Relaxed structures from a DFT study of an O vacancy near the interface of amorphous Al2O3 on amorphous InGaZn4O7

They can include metastable forms and reference structures, such as a clean host or a free molecule. Learned potentials proposed many of the starting structures, and made any amorphous part.

A periodic cell (Al52Ga11In11O154Zn44), relaxed in HSE06:
272
Lattice="11 0 0 0 11 0 0 0 25.5228" pbc="T T T"
Al 3.634 1.334 0.038
Zn 3.591 4.391 0.048
Zn 0.564 1.32 0.201
O 5.542 3.899 0.165
O 8.565 7.749 0.152
Al 10.702 4.575 0.329
Zn 2.239 6.981 0.365
Zn 10.52 7.902 0.403
Zn 5.096 8.624 0.353
Ga 6.651 0.493 0.496
O 7.016 9.725 0.551
In 7.576 5.815 0.658
O 3.209 8.837 0.757
Zn 8.613 2.295 1.409
O 2.999 5.615 1.416
O 6.01 7.194 1.408
O 3.964 1.856 1.692
O 10.423 1.55 1.819
O 6.868 1.361 2.096
O 7.761 3.979 2.055
O 10.872 4.477 2.108
O 0.865 7.605 2.059
In 7.737 8.448 2.097
In 5.71 3.194 2.277
Zn 4.459 6.526 2.381
O 8.656 6.584 2.534
Zn 1.362 5.702 2.558
Zn 2.352 8.918 2.597
Zn 10.707 10.893 2.808
O 9.515 9.354 2.938
Ga 3.038 0.965 3.045
O 1.666 10.698 2.989
Zn 0.316 2.795 3.15
O 4.844 4.869 3.308
Zn 10.469 7.684 3.495
In 8.909 4.825 3.638
O 3.777 7.925 3.602
O 6.936 9.579 3.617
O 4.387 0.023 3.839
O 2.164 2.46 3.778
Zn 6.29 0.652 3.851
O 5.548 2.542 4.37
O 1.936 5.483 4.434
Zn 5.258 8.965 4.433
Ga 8.605 10 4.586
O 10.175 3.398 4.673
In 3.397 3.871 4.655
O 10.228 0.154 4.774
Zn 5.725 5.708 4.835
O 0.883 8.372 4.817
O 9.932 6.309 5.006
Zn 2.579 7.34 5.055
O 7.553 5.022 5.28
Zn 0.94 10.303 5.256
O 7.638 0.42 5.352
O 6.296 7.371 5.548
Zn 4.229 0.504 5.724
In 0.355 4.84 5.716
O 8.868 8.622 5.786
Zn 9.351 1.552 5.927
Ga 8.067 6.852 5.902
O 4.622 4.636 6.09
O 2.374 0.241 6.161
In 6.412 3.212 6.219
O 5.053 9.768 6.191
In 10.7 7.923 6.55
O 1.788 3.614 6.629
O 3.196 7.779 6.827
Zn 6.584 10.861 6.921
O 5.311 1.484 7.043
Zn 1.48 1.683 6.981
O 8.111 2.426 7.187
Zn 5.266 8.152 7.212
O 0.51 6.172 7.403
O 0.692 9.502 7.375
Zn 2.751 9.648 7.437
O 10.649 1.509 7.538
O 8.673 6.879 7.716
Zn 4.66 5.149 7.971
O 6.224 4.071 8.21
Zn 2.29 6.799 8.192
Zn 9.615 2.856 8.528
Ga 1.962 3.837 8.502
O 5.559 6.798 8.531
O 6.676 9.709 8.457
Zn 10.96 10.85 8.536
Zn 4.233 1.26 8.647
O 2.474 2.085 8.771
Zn 7.271 5.614 8.9
Zn 10.215 5.724 8.939
Zn 6.884 2.441 8.969
In 8.205 8.506 9.04
O 3.777 10.364 8.951
O 3.068 5.161 9.056
O 0.385 4.009 9.403
O 8.783 4.467 9.392
O 9.436 10.085 9.583
O 2.309 7.748 9.822
O 5.596 1.43 10.088
O 8.544 2.029 10.091
Zn 5.654 10.301 10.132
O 1.081 10.931 10.136
O 10.431 7.122 10.268
O 7.482 7.111 10.381
Zn 5.459 7.293 10.398
Ga 8.523 0.327 10.742
In 2.781 9.607 10.66
In 2.067 1.655 10.862
Ga 1.083 7.208 11.036
O 3.538 3.14 11.178
Ga 8.414 3.678 11.168
O 4.697 8.877 11.239
Zn 10.714 9.784 11.194
O 6.601 3.929 11.32
Zn 0.377 4.394 11.336
Zn 3.468 5.041 11.254
O 7.174 10.34 11.357
Ga 5.291 2.491 11.67
Zn 8.911 6.987 11.685
O 9.613 4.96 11.899
O 9.815 0.264 12.049
O 4.899 6.15 11.953
O 1.155 8.759 12.026
O 2.945 0.171 12.085
O 1.675 5.752 12.062
O 0.722 2.662 12.159
O 9.405 8.653 12.643
O 8.589 2.571 12.847
Zn 6.425 5.259 12.787
Ga 10.245 1.769 12.902
Zn 4.734 7.886 12.97
Zn 7.748 9.619 13.04
O 7.96 6.378 13.548
Zn 0.038 8.578 13.628
Zn 9.699 5.559 13.77
Al 2.953 10.994 13.791
O 2.996 7.486 13.892
Zn 4.74 2.51 14.045
Al 2.03 6.021 13.987
Zn 1.685 2.727 14.056
O 6.309 8.391 14.093
O 2.693 4.392 14.18
O 0.266 6.709 14.304
O 0.158 1.409 14.414
O 6.605 4.172 14.439
O 3.091 1.502 14.548
O 4.141 9.853 14.464
Ga 8.139 3.171 14.551
O 7.239 10.658 14.633
O 1.55 9.936 14.661
O 9.859 3.931 14.755
Al 7.532 7.384 14.967
Al 2.912 8.727 15.092
Al 5.782 9.829 15.24
Al 0.403 0.127 15.536
O 9.012 7.888 15.837
O 8.005 1.92 15.902
O 9.791 10.444 15.883
Al 8.172 0.203 15.973
O 4.691 3.172 15.978
Al 3.074 4.368 16.017
Al 5.998 4.809 16.021
O 4.407 5.639 15.986
O 1.917 6.01 15.991
Al 0.322 6.728 16.133
O 1.451 3.311 16.203
O 6.823 6.425 16.241
Al 10.756 3.891 16.252
O 5.37 0.191 16.551
O 3.187 8.31 16.722
O 6.303 8.904 16.686
O 10.245 5.546 16.832
Al 9.764 9.002 16.926
O 7.51 4.199 16.996
O 0.42 8.303 16.959
O 0.922 0.596 17.054
Al 4.889 1.803 17.083
O 9.92 2.945 17.38
Al 3.498 6.41 17.382
Al 1.65 2.057 17.491
Al 8.027 2.573 17.613
Al 8.626 5.399 17.652
O 7.781 10.955 17.715
Al 6.405 7.457 17.783
O 3.322 1.575 17.903
O 3.128 4.612 17.861
Al 1.922 8.595 17.974
Al 6.098 10.238 17.959
O 6.195 2.394 18.192
O 5.005 6.546 18.43
O 7.758 6.6 18.612
O 2.372 7.058 18.626
O 9.539 9.418 18.641
O 2.278 10.056 18.828
O 1.141 2.924 18.934
O 8.807 1.876 19.133
O 5.983 8.82 19.071
Al 8.959 0.113 19.235
Al 3.361 0.391 19.231
Al 10.231 3.067 19.177
O 9.16 4.561 19.2
O 5.121 0.16 19.3
Al 2.53 4.136 19.438
Al 5.746 3.095 19.731
O 0.775 8.424 20.033
Al 10.037 8.498 20.049
O 3.953 3.085 20.104
O 6.449 4.686 20.08
O 1.171 5.23 20.082
Al 5.2 5.93 20.07
Al 8.162 5.636 20.204
O 10.699 0.241 20.252
Al 2.08 6.875 20.347
Al 1.214 10.159 20.398
O 9.36 6.996 20.47
O 7.772 10.773 20.549
O 3.588 5.559 20.639
Al 5.057 8.633 20.56
Al 6.124 0.335 20.849
O 2.472 0.438 20.776
O 10.583 2.992 20.975
O 3.328 8.298 20.955
O 5.917 2.057 21.146
O 5.875 7.151 21.179
Al 0.622 4.321 21.451
O 9.564 9.184 21.632
O 5.296 9.985 21.64
Al 10.774 1.385 21.685
Al 4.258 2.625 21.852
O 8.382 5.566 22.049
O 2.234 3.723 22.072
O 1.846 6.617 22.133
Al 9.052 7.304 22.19
Al 8.421 10.463 22.219
O 0.975 10.059 22.322
O 9.25 1.105 22.515
Al 3.313 5.312 22.52
Al 2.375 0.309 22.57
Al 2.995 8.052 22.735
O 3.978 1.137 22.771
O 4.741 4.07 22.817
O 1.09 1.589 22.946
O 6.854 0.305 22.978
O 10.804 4.803 22.959
O 7.646 7.956 22.979
O 4.231 6.814 23.146
Al 5.995 7.212 23.071
Al 8.975 4.581 23.345
O 10.461 7.487 23.264
O 7.579 3.372 23.389
Al 10.643 9.302 23.352
Al 5.082 10.558 23.372
Al 7.913 1.646 23.535
O 3.272 9.832 23.463
Al 0.839 6.342 23.651
Al 1.676 3.244 23.791
O 8.988 9.932 23.88
Al 6.067 4.213 23.999
O 2.297 5.082 24.087
O 5.765 8.857 24.072
O 6.56 5.878 24.198
O 1.956 7.857 24.201
Al 7.713 8.887 24.54
O 3.051 2.732 24.767
Al 2.137 9.565 24.986
O 5.058 0.398 25.072
O 0.415 3.152 25.099
O 9.088 4.729 25.123
O 0.319 9.533 25.054
O 8.019 1.465 25.258
O 0.352 6.143 25.407
O 2.188 0.314 25.477

A periodic cell (Al52Ga11In11O154Zn44), relaxed in HSE06:
272
Lattice="11 0 0 0 11 0 0 0 25.5228" pbc="T T T"
Al 3.659 1.348 0.017
Zn 0.572 1.329 0.11
Zn 3.627 4.408 0.054
O 8.574 7.754 0.107
O 5.587 3.922 0.165
Al 10.727 4.598 0.318
Zn 2.235 6.995 0.388
Zn 10.519 7.916 0.404
Zn 5.117 8.625 0.351
Ga 6.658 0.497 0.52
O 7.027 9.731 0.542
In 7.598 5.806 0.656
O 3.239 8.865 0.751
Zn 8.636 2.319 1.401
O 3.041 5.627 1.411
O 6.031 7.189 1.387
O 10.453 1.566 1.739
O 4.01 1.857 1.67
O 0.938 7.608 2.041
O 6.888 1.351 2.131
O 7.813 3.977 2.089
O 10.946 4.496 2.08
In 7.761 8.428 2.065
In 5.77 3.199 2.281
Zn 4.499 6.521 2.386
O 8.709 6.581 2.451
Zn 1.426 5.699 2.6
Zn 2.409 8.921 2.595
Zn 10.689 10.893 2.662
O 9.549 9.35 2.837
Ga 3.067 0.975 3.006
O 1.669 10.707 2.961
Zn 0.384 2.797 3.063
O 4.933 4.877 3.307
Zn 10.545 7.717 3.466
In 9.016 4.889 3.643
O 3.809 7.919 3.593
O 6.94 9.551 3.582
O 4.361 0.005 3.844
O 2.204 2.45 3.755
Zn 6.252 0.645 3.884
O 5.477 2.536 4.391
O 2.102 5.435 4.436
Zn 5.295 8.914 4.454
Ga 8.606 10.014 4.506
O 10.268 3.368 4.585
In 3.526 3.804 4.628
O 10.21 0.161 4.654
O 10.273 6.264 4.845
O 0.969 8.42 4.813
Zn 5.806 5.659 4.862
Zn 0.99 10.353 4.997
Zn 2.633 7.313 5.054
O 7.689 5.291 5.219
O 7.613 0.362 5.364
O 8.92 8.525 5.54
Zn 4.115 0.397 5.742
Zn 9.425 1.645 5.7
In 0.469 4.773 5.673
O 6.152 7.383 5.659
Ga 7.936 6.987 5.962
O 4.724 4.564 6.135
O 2.255 0.161 6.185
O 5.008 9.727 6.186
In 6.319 3.064 6.375
In 10.714 7.832 6.468
O 1.811 3.545 6.641
O 8.274 2.761 6.713
O 3.155 7.705 6.867
Zn 6.544 10.771 6.895
O 5.263 1.36 7.048
Zn 1.371 1.633 7.005
Zn 5.144 8.15 7.301
O 0.522 6.058 7.446
O 10.524 1.455 7.537
Zn 2.554 9.547 7.452
O 0.593 9.295 7.566
O 8.812 7.059 7.663
Zn 4.69 5.155 7.98
Zn 2.241 6.761 8.26
Zn 9.244 2.779 8.36
O 6.161 3.931 8.379
Ga 2.013 3.78 8.496
O 6.622 9.667 8.475
Zn 10.845 10.785 8.483
Zn 4.171 1.074 8.61
O 5.586 6.762 8.597
O 2.499 1.993 8.671
Zn 10.143 5.867 8.86
O 3.723 10.197 8.888
O 3.092 5.117 9.076
In 8.178 8.5 9.065
O 8.94 4.479 9.338
Zn 7.166 5.442 9.291
O 9.351 10.116 9.613
O 0.623 3.631 9.681
Zn 6.332 2.746 9.855
O 2.37 7.732 9.88
O 8.307 2.082 10.065
O 1.015 10.928 10.118
Zn 5.644 10.212 10.155
O 5.232 1.247 10.303
O 10.459 7.144 10.303
O 7.474 7.138 10.44
Zn 5.37 7.3 10.424
In 1.619 1.827 10.647
Ga 8.455 0.389 10.733
In 2.741 9.682 10.659
O 6.811 4.265 11.11
Ga 1.112 7.252 11.074
O 3.246 3.068 11.232
Ga 8.567 3.737 11.159
Zn 10.634 9.797 11.204
Zn 3.457 4.964 11.281
O 4.641 8.893 11.292
Zn 0.439 4.461 11.416
O 7.139 10.38 11.393
Zn 8.932 7.021 11.715
Ga 4.457 1.813 11.935
O 9.675 5.037 11.931
O 9.802 0.374 11.98
O 4.851 6.126 11.969
O 1.158 8.842 12.026
O 3.014 0.354 12.091
O 1.702 5.809 12.122
O 0.614 2.713 12.311
Zn 6.428 5.267 12.748
O 9.414 8.708 12.66
O 8.513 2.642 12.842
Ga 10.147 1.803 12.994
Zn 4.699 7.87 13
Zn 7.721 9.629 13.05
O 7.94 6.391 13.57
Zn 0.057 8.624 13.647
Al 2.904 0.036 13.822
Zn 9.691 5.604 13.812
O 2.979 7.519 13.932
Al 2.033 6.04 14.017
Zn 1.629 2.742 14.066
O 6.279 8.414 14.095
Zn 4.684 2.587 14.174
O 2.692 4.397 14.208
O 0.257 6.751 14.325
O 6.497 4.158 14.406
O 0.035 1.427 14.504
O 4.106 9.897 14.48
Ga 8.075 3.217 14.57
O 7.22 10.678 14.636
O 2.965 1.5 14.668
O 1.51 9.958 14.662
O 9.798 3.956 14.768
Al 7.497 7.403 14.978
Al 2.889 8.765 15.125
Al 5.757 9.86 15.245
Al 0.366 0.137 15.58
O 7.967 1.939 15.897
O 8.974 7.886 15.859
O 9.759 10.437 15.901
Al 8.153 0.221 15.978
O 4.671 3.199 16.035
Al 3.021 4.395 16.048
Al 5.954 4.833 16.022
O 4.367 5.659 15.993
O 1.893 6.017 16.004
O 1.412 3.329 16.22
O 6.77 6.443 16.235
Al 0.305 6.742 16.152
Al 10.717 3.891 16.254
O 5.355 0.217 16.561
O 6.288 8.929 16.685
O 10.228 5.552 16.834
O 3.146 8.334 16.75
Al 9.73 9.001 16.942
O 7.499 4.218 16.957
O 0.39 8.311 16.983
O 0.886 0.593 17.101
Al 4.875 1.816 17.126
O 9.889 2.947 17.387
Al 3.481 6.436 17.396
Al 1.627 2.06 17.498
Al 8.009 2.588 17.617
Al 8.61 5.41 17.65
O 7.763 10.99 17.721
Al 6.387 7.479 17.784
O 3.301 1.595 17.921
O 3.108 4.631 17.877
Al 1.88 8.609 18.03
Al 6.088 10.262 17.966
O 6.191 2.428 18.206
O 4.992 6.565 18.434
O 7.744 6.616 18.602
O 2.357 7.061 18.639
O 9.509 9.441 18.647
O 2.29 10.081 18.845
O 1.121 2.935 18.939
O 8.785 1.898 19.15
O 5.971 8.841 19.068
Al 8.949 0.136 19.241
Al 10.213 3.079 19.187
O 9.142 4.575 19.194
O 5.124 0.195 19.306
Al 3.361 0.415 19.251
Al 2.517 4.136 19.445
Al 5.746 3.116 19.75
O 0.773 8.464 19.989
Al 10.034 8.524 20.044
O 3.95 3.099 20.109
O 6.448 4.708 20.083
O 1.174 5.239 20.093
Al 5.198 5.95 20.073
Al 8.158 5.66 20.204
O 10.695 0.27 20.253
Al 2.103 6.87 20.359
Al 1.21 10.193 20.401
O 9.358 7.019 20.457
O 3.592 5.574 20.648
Al 5.054 8.651 20.562
O 7.768 10.785 20.552
O 2.467 0.472 20.789
Al 6.128 0.358 20.867
O 10.575 3.012 20.985
O 3.329 8.307 20.954
O 5.912 2.078 21.161
O 5.881 7.17 21.171
Al 0.624 4.332 21.46
O 9.578 9.207 21.626
O 5.288 10.004 21.637
Al 10.774 1.405 21.694
Al 4.248 2.642 21.863
O 8.394 5.586 22.044
O 2.243 3.73 22.071
O 1.853 6.639 22.136
Al 9.063 7.324 22.183
Al 8.427 10.475 22.218
O 0.981 10.075 22.318
O 9.251 1.12 22.52
Al 3.327 5.33 22.53
Al 2.378 0.322 22.582
Al 3.004 8.068 22.739
O 3.978 1.154 22.784
O 4.748 4.087 22.82
O 7.652 7.991 22.949
O 6.857 0.318 22.966
O 1.089 1.602 22.961
O 10.81 4.832 22.956
O 4.244 6.831 23.142
Al 6.009 7.229 23.063
Al 8.984 4.596 23.341
O 10.473 7.511 23.252
O 7.591 3.384 23.378
Al 10.651 9.321 23.354
Al 5.091 10.564 23.376
Al 7.912 1.658 23.539
O 3.28 9.841 23.457
Al 0.848 6.366 23.652
Al 1.7 3.274 23.795
O 8.999 9.953 23.877
Al 6.086 4.231 23.991
O 2.309 5.1 24.084
O 5.774 8.868 24.063
O 6.584 5.894 24.176
O 1.97 7.87 24.209
Al 7.721 8.902 24.527
O 3.076 2.759 24.768
Al 2.155 9.574 24.988
O 5.08 0.407 25.066
O 0.431 3.179 25.075
O 9.104 4.725 25.119
O 0.333 9.555 25.055
O 8.006 1.484 25.264
O 2.211 0.332 25.449
O 0.355 6.17 25.394
